Relaxed point defects in Cu3Se2S (Cmcm)

Each is one defect in a periodic cell, named by the atoms that it adds and removes. Nearby atoms may have rearranged, and its site needn't be the most stable one. Unless it was free, the lattice is the bulk crystal's, which may come from another functional.

One Cu vacancy (Cu47S16Se32), relaxed in r2SCAN:
95
Lattice="-7.6703 -6.8318 0 0 -13.6637 0 -15.3406 -13.6637 16.9543" pbc="T T T"
Se -7.67 -16.973 1.214
Se -3.837 -16.983 1.192
Se -5.753 -13.564 1.197
Se -1.919 -13.568 1.198
Se -3.834 -10.151 1.192
Se -7.67 -10.149 1.193
Se -5.752 -6.736 1.198
Se -1.917 -6.732 1.197
Cu -5.751 -18.13 2.001
Cu -7.67 -14.703 2.011
Cu -3.839 -14.714 1.996
Cu -5.752 -11.293 1.997
Cu -1.92 -11.298 2.001
Cu -7.67 -7.881 1.999
Cu -3.831 -7.882 1.996
Cu -1.918 -4.462 1.997
S -11.502 -22.065 4.242
Cu -11.505 -19.832 4.245
S -9.59 -18.647 4.247
S -5.751 -18.647 4.247
Cu -11.506 -13.001 4.245
Cu -7.67 -13.003 4.244
S -9.587 -11.817 4.243
S -5.754 -11.817 4.243
Cu -9.584 -9.585 4.246
Cu -5.757 -9.585 4.246
S -7.67 -8.396 4.244
S -3.839 -8.401 4.242
Cu -7.67 -19.826 4.252
Cu -9.59 -16.415 4.252
Cu -5.75 -16.415 4.252
S -7.67 -15.234 4.256
Cu -13.436 -24.997 6.497
Cu -11.524 -21.578 6.489
Cu -13.422 -18.15 6.489
Cu -9.575 -18.166 6.497
Cu -11.487 -14.746 6.489
Cu -7.67 -14.734 6.5
Cu -9.589 -11.318 6.489
Cu -7.67 -7.899 6.492
Se -11.513 -23.847 7.295
Se -13.423 -20.422 7.302
Se -9.6 -20.441 7.315
Se -11.498 -17.015 7.295
Se -7.67 -17.004 7.326
Se -13.411 -13.609 7.315
Se -9.588 -13.59 7.302
Se -7.67 -10.174 7.292
Se -15.341 -24.124 9.679
Se -13.41 -20.592 9.683
Se -9.493 -20.527 9.668
Se -15.341 -17.159 9.674
Se -11.505 -17.156 9.675
Se -9.601 -13.76 9.683
Se -13.518 -13.695 9.668
Se -11.506 -10.324 9.675
Cu -13.487 -22.889 10.447
Cu -11.449 -19.461 10.442
Cu -9.524 -16.057 10.447
Cu -13.418 -15.955 10.423
Cu -11.562 -12.629 10.442
Cu -9.593 -9.123 10.423
Cu -15.341 -19.444 10.464
S -19.161 -25.779 12.706
S -15.341 -25.826 12.714
Cu -17.217 -24.615 12.678
Cu -13.464 -24.615 12.678
S -17.261 -22.372 12.712
S -13.42 -22.372 12.712
Cu -15.341 -21.182 12.708
Cu -11.505 -21.182 12.705
S -15.341 -18.942 12.715
Cu -17.27 -17.77 12.713
Cu -13.411 -17.77 12.713
S -17.258 -15.539 12.703
S -13.423 -15.539 12.703
Cu -15.341 -14.368 12.699
Cu -11.506 -14.35 12.705
S -11.52 -12.116 12.706
Cu -15.341 -26.199 14.927
Cu -21.097 -29.656 14.966
Cu -19.169 -26.241 14.96
Cu -21.095 -22.81 14.965
Cu -17.255 -22.824 14.966
Cu -19.183 -19.41 14.96
Cu -15.341 -19.413 14.968
Cu -17.256 -15.978 14.965
Se -21.088 -27.385 15.765
Se -17.241 -27.372 15.767
Se -19.18 -23.968 15.76
Se -15.341 -23.963 15.785
Se -17.263 -20.554 15.765
Se -21.11 -20.54 15.767
Se -19.171 -17.136 15.76
Se -15.341 -17.138 15.762
